Relaxed surfaces of AlLiC (F-43m)

Miller indices refer to the conventional cell with roughly a = 4.8 Å. A slab's termination, or an adsorbate's site, needn't be the most stable one. Unless it was free, the lattice is the bulk crystal's, which may come from another functional.

A (111) slab (6 Al, 6 C and 6 Li atoms), relaxed in r2SCAN with the first 8 atoms held:
18
Lattice="3.4596 0 0 -1.7298 2.9961 0 0 0 29.5962" pbc="T T F"
Al 0 1.997 11.267
Li 0 0 12.68
C 0 1.997 13.386
Al 1.73 0.999 14.092
Li 0 1.997 15.504
C 1.73 0.999 16.21
Al 0 0 16.917
Li 1.73 0.999 18.329
Li 0 1.997 6.697
C 1.73 0.999 7.761
Al 0 0 8.365
Li 1.73 0.999 9.848
C 0 0 10.6
C 0 0 19.094
Al 0 1.997 19.743
Li 0 0 21.194
C 0 1.997 21.983
Al 1.73 0.999 22.564

A (110) slab (9 Al, 9 C and 9 Li atoms), relaxed in r2SCAN:
27
Lattice="3.4596 0 0 0 4.8926 0 0 0 27.8985" pbc="T T F"
Li 0 2.429 6.429
C 1.73 1.149 7.081
Al 0 0.217 7.307
Al 1.73 2.43 8.633
C 0 3.648 8.717
Li 1.73 4.823 8.873
Li 0 2.459 10.435
Al 0 0.027 10.534
C 1.73 1.219 10.5
Al 1.73 2.432 12.205
C 0 3.662 12.216
Li 1.73 4.874 12.237
Al 0 0.002 13.949
C 1.73 1.218 13.949
Li 0 2.447 13.949
Al 1.73 2.432 15.693
C 0 3.662 15.682
Li 1.73 4.874 15.661
Al 0 0.027 17.364
C 1.73 1.219 17.398
Li 0 2.459 17.463
Li 1.73 4.823 19.026
C 0 3.648 19.182
Al 1.73 2.43 19.266
Al 0 0.217 20.591
C 1.73 1.149 20.818
Li 0 2.429 21.469

A (331) slab (10 Al, 10 C and 10 Li atoms), relaxed in r2SCAN with the first 12 atoms held:
30
Lattice="3.4596 0 0 1.7298 7.5401 0 0 0 24.7233" pbc="T T F"
Li 3.46 3.175 10.397
C 1.73 1.984 10.678
Al 3.46 0.794 10.959
Li 1.73 5.953 11.52
C 3.46 4.762 11.8
Al 1.73 3.572 12.081
Li 1.73 1.191 12.642
C 0 0 12.923
Al 3.46 6.35 13.203
Li 3.46 3.968 13.765
C 1.73 2.778 14.045
Al 3.46 1.587 14.326
Li 3.46 2.65 6.668
C 1.73 1.249 7.388
Al 3.46 0.417 7.736
Li 1.73 5.112 7.774
C 3.46 3.959 8.464
Al 1.73 2.831 8.651
Li 1.73 0.397 9.34
C 1.73 6.768 9.518
Al 3.46 5.546 9.68
Li 1.73 6.667 14.852
C 3.46 5.533 15.312
Al 1.73 4.343 15.621
Li 1.73 1.955 15.944
C 3.46 0.73 16.32
Al 3.46 7.197 16.408
C 1.73 3.386 17.438
Al 3.46 2.406 17.492
Li 3.46 4.764 17.818
